Relaxed crystal structures

Ni4SiAs (Pmn21), relaxed in r2SCAN:
{"group": "Pmn2_1", "cell": {"a": 3.562, "b": 5.762, "c": 6.842}, "sites": [["Ni", "2a", 0, 0.753, 0.706], ["Ni", "2a", 0, 0.8987, 0.0978], ["Si", "2a", 0, 0.5098, 0.1697], ["Ni", "2a", 0, 0.3176, 0.8694], ["Ni", "2a", 0, 0.3824, 0.4806], ["As", "2a", 0, 0.9811, 0.4147]]}

MoNi2 (Immm), relaxed in r2SCAN:
{"group": "Immm", "cell": {"a": 2.597, "b": 7.64, "c": 3.635}, "sites": [["Mo", "2a", 0, 0, 0], ["Ni", "4g", 0, 0.3305, 0]]}

Ni4GaSi (Pmn21), relaxed in r2SCAN:
{"group": "Pmn2_1", "cell": {"a": 3.714, "b": 4.951, "c": 7.182}, "sites": [["Ni", "2a", 0, 0.8005, 0.706], ["Ni", "2a", 0, 0.9006, 0.0576], ["Si", "2a", 0, 0.4434, 0.1043], ["Ni", "2a", 0, 0.3121, 0.7755], ["Ni", "2a", 0, 0.4286, 0.4314], ["Ga", "2a", 0, 0.9507, 0.3838]]}

Ni4GaSi (Pmn21), relaxed in PBEsol:
{"group": "Pmn2_1", "cell": {"a": 3.71, "b": 4.939, "c": 7.174}, "sites": [["Ni", "2a", 0, 0.8012, 0.706], ["Ni", "2a", 0, 0.901, 0.0569], ["Si", "2a", 0, 0.4419, 0.1027], ["Ni", "2a", 0, 0.3119, 0.7735], ["Ni", "2a", 0, 0.4286, 0.4301], ["Ga", "2a", 0, 0.9497, 0.3832]]}

Ni4GaGe (Pmn21), relaxed in PBEsol:
{"group": "Pmn2_1", "cell": {"a": 3.762, "b": 4.986, "c": 7.262}, "sites": [["Ni", "2a", 0, 0.8082, 0.706], ["Ni", "2a", 0, 0.9094, 0.0524], ["Ge", "2a", 0, 0.4399, 0.0954], ["Ni", "2a", 0, 0.3091, 0.7671], ["Ni", "2a", 0, 0.4212, 0.4231], ["Ga", "2a", 0, 0.9461, 0.3794]]}

Ni4SiB (P-6), relaxed in PBEsol:
{"group": "P-6", "cell": {"a": 5.953, "c": 5.662}, "sites": [["Ni", "3j", 0.2396, -0.0093, 0], ["Ni", "3k", 0.2465, -0.0015, 0.5], ["Ni", "6l", 0.615, 0.0225, 0.2637], ["Si", "1c", "1/3", "2/3", 0], ["Si", "1d", "1/3", "2/3", 0.5], ["Si", "1e", "2/3", "1/3", 0], ["B", "1f", "2/3", "1/3", 0.5], ["B", "2g", 0, 0, 0.2528]]}

Ni4GaSi (P21/m), relaxed in r2SCAN:
{"group": "P2_1/m", "cell": {"a": 4.967, "b": 3.693, "c": 7.21, "beta": 87.77}, "sites": [["Ni", "2e", 0.0644, 0.25, 0.7292], ["Ni", "2e", 0.1672, 0.25, 0.0611], ["Si", "2e", 0.7052, 0.25, 0.1123], ["Ni", "2e", 0.5551, 0.25, 0.7974], ["Ni", "2e", 0.6566, 0.25, 0.4296], ["Ga", "2e", 0.184, 0.25, 0.3945]]}
